Relaxed structures from a DFT study of gaseous B(NMe2); name: (dimethylamido)boron

They can include metastable forms and fragments. An ion may have rearranged or come apart. Learned potentials proposed many of the starting structures.

The neutral form of B(NMe2) (1 B, 2 C, 6 H and 1 N atoms, singlet), relaxed in ωB97X-D3(BJ):
10
pbc="F F F"
B -0.428 -1.116 1.558
C 0.283 1.054 0.614
N -0.128 -0.336 0.468
C -0.208 -0.856 -0.89
H -0.419 1.716 0.098
H 0.303 1.321 1.673
H 1.284 1.201 0.197
H -0.525 -1.9 -0.865
H 0.77 -0.799 -1.378
H -0.932 -0.283 -1.476

The cation of B(NMe2) (1 B, 2 C, 6 H and 1 N atoms, charge +1, doublet), relaxed in ωB97X-D3(BJ):
10
pbc="F F F"
B -0.41 -1.107 1.517
C 0.287 1.071 0.635
N -0.13 -0.351 0.484
C -0.213 -0.87 -0.91
H -0.438 1.692 0.108
H 0.315 1.349 1.689
H 1.279 1.179 0.198
H -0.525 -1.915 -0.909
H 0.775 -0.781 -1.362
H -0.942 -0.268 -1.451
